Relaxed crystal structures

InHf3N2 (P63/mmc), relaxed in LDA:
{"group": "P6_3/mmc", "cell": {"a": 3.162, "c": 19.85}, "sites": [["In", "2b", 0, 0, 0.25], ["Hf", "2a", 0, 0, 0], ["Hf", "4f", "1/3", "2/3", 0.1285], ["N", "4f", "1/3", "2/3", 0.5649]]}
